Relaxed structures from a DFT study of atomic F adsorbed on Mo(110) precovered with 14.3 Si per nm²

They can include metastable forms and reference structures, such as a clean host or a free molecule. Learned potentials proposed many of the starting structures, and made any amorphous part.

A slab (FMo64Si16), relaxed in rev-vdW-DF2 with the first 32 atoms held:
81
Lattice="10.9074 0 0 -3.6358 10.2836 0 0 0 22.5" pbc="T T F"
Mo 0 0 6
Mo 2.727 0 6
Mo 5.454 0 6
Mo 8.181 0 6
Mo -0.909 2.571 6
Mo 1.818 2.571 6
Mo 4.545 2.571 6
Mo 7.272 2.571 6
Mo -1.818 5.142 6
Mo 0.909 5.142 6
Mo 3.636 5.142 6
Mo 6.363 5.142 6
Mo -2.727 7.713 6
Mo 0 7.713 6
Mo 2.727 7.713 6
Mo 5.454 7.713 6
Mo 0.909 1.285 8.226
Mo 3.636 1.285 8.226
Mo 6.363 1.285 8.226
Mo 9.089 1.285 8.226
Mo 0 3.856 8.226
Mo 2.727 3.856 8.226
Mo 5.454 3.856 8.226
Mo 8.181 3.856 8.226
Mo -0.909 6.427 8.226
Mo 1.818 6.427 8.226
Mo 4.545 6.427 8.226
Mo 7.272 6.427 8.226
Mo -1.818 8.998 8.226
Mo 0.909 8.998 8.226
Mo 3.636 8.998 8.226
Mo 6.363 8.998 8.226
Mo -0.001 0.014 10.432
Mo 7.264 2.568 10.434
Mo -1.795 5.14 10.432
Mo 6.358 5.133 10.413
Mo 0.001 7.697 10.447
Mo 2.732 7.731 10.45
Mo 5.447 7.714 10.414
Mo 8.181 7.697 10.433
Mo 2.723 0.002 10.469
Mo 5.442 0.002 10.468
Mo 8.176 0.011 10.478
Mo 1.815 2.572 10.486
Mo 4.527 2.576 10.495
Mo 9.995 2.562 10.461
Mo 0.921 5.132 10.458
Mo 3.641 5.143 10.457
Mo 6.372 1.265 12.627
Mo 8.138 3.872 12.564
Mo 7.3 6.422 12.612
Mo 1.841 6.462 12.634
Mo 4.626 6.452 12.639
Mo -1.825 8.985 12.636
Mo 0.88 8.992 12.637
Mo 6.36 8.998 12.559
Mo 0.919 1.27 12.677
Mo -0.038 3.845 12.73
Mo 2.719 3.854 12.702
Mo 5.454 3.853 12.725
Mo -0.93 6.425 12.714
Mo 3.617 8.974 12.739
Mo 3.65 1.281 12.829
Mo 9.108 1.283 12.759
Si 1.183 5.105 14.55
Si 5.342 0.088 14.722
Si 7.299 2.666 14.651
Si 3.974 5.03 14.658
Si 6.397 7.622 14.726
Si 7.088 10.102 14.72
Si 7.814 0.243 14.842
Si 9.236 4.155 14.84
Si 1.678 7.894 14.844
Si -0.187 2.239 14.933
Si 2.218 2.413 14.863
Si 4.821 2.658 14.943
Si -0.682 7.993 14.866
Si -1.356 10.279 14.876
Si 8.495 6.401 14.975
Si 4.055 7.448 15.01
F 0.993 5.112 16.166

A slab (FMo64Si16), relaxed in rev-vdW-DF2 with the first 32 atoms held:
81
Lattice="10.9074 0 0 -3.6358 10.2836 0 0 0 22.5" pbc="T T F"
Mo 0 0 6
Mo 2.727 0 6
Mo 5.454 0 6
Mo 8.181 0 6
Mo -0.909 2.571 6
Mo 1.818 2.571 6
Mo 4.545 2.571 6
Mo 7.272 2.571 6
Mo -1.818 5.142 6
Mo 0.909 5.142 6
Mo 3.636 5.142 6
Mo 6.363 5.142 6
Mo -2.727 7.713 6
Mo 0 7.713 6
Mo 2.727 7.713 6
Mo 5.454 7.713 6
Mo 0.909 1.285 8.226
Mo 3.636 1.285 8.226
Mo 6.363 1.285 8.226
Mo 9.089 1.285 8.226
Mo 0 3.856 8.226
Mo 2.727 3.856 8.226
Mo 5.454 3.856 8.226
Mo 8.181 3.856 8.226
Mo -0.909 6.427 8.226
Mo 1.818 6.427 8.226
Mo 4.545 6.427 8.226
Mo 7.272 6.427 8.226
Mo -1.818 8.998 8.226
Mo 0.909 8.998 8.226
Mo 3.636 8.998 8.226
Mo 6.363 8.998 8.226
Mo 10.896 0.02 10.438
Mo 7.279 2.568 10.436
Mo -1.792 5.147 10.433
Mo 3.644 5.142 10.447
Mo 6.36 5.136 10.415
Mo 2.726 7.723 10.448
Mo 5.441 7.719 10.418
Mo 8.178 7.701 10.438
Mo 2.725 0.002 10.466
Mo 8.164 0.007 10.467
Mo -0.907 2.571 10.461
Mo 1.826 2.566 10.476
Mo 4.543 2.572 10.479
Mo 0.918 5.133 10.466
Mo -0.002 7.694 10.45
Mo 1.809 10.278 10.464
Mo 6.325 1.3 12.599
Mo 8.148 3.885 12.563
Mo 7.298 6.439 12.617
Mo 4.618 6.453 12.632
Mo -1.82 9.007 12.645
Mo 0.893 8.97 12.634
Mo 6.36 8.997 12.574
Mo 0.918 1.271 12.673
Mo -0.012 3.82 12.732
Mo 2.719 3.861 12.653
Mo 5.444 3.88 12.719
Mo -0.919 6.412 12.7
Mo 1.848 6.431 12.668
Mo 3.63 1.298 12.823
Mo 9.102 1.272 12.767
Mo 3.624 8.997 12.769
Si 7.134 2.868 14.637
Si 5.191 0.141 14.71
Si 7.696 0.414 14.708
Si 3.756 5.146 14.658
Si 7.314 9.985 14.696
Si 1.923 2.6 14.813
Si 9.303 4.207 14.845
Si 1.206 5.075 14.781
Si 6.418 7.629 14.768
Si -0.665 8.017 14.836
Si 2.437 0.082 14.913
Si -0.451 2.061 14.902
Si 4.549 2.828 14.913
Si 1.686 7.917 14.889
Si 8.526 6.438 14.969
Si 4.068 7.518 14.973
F 8.069 0.115 16.266
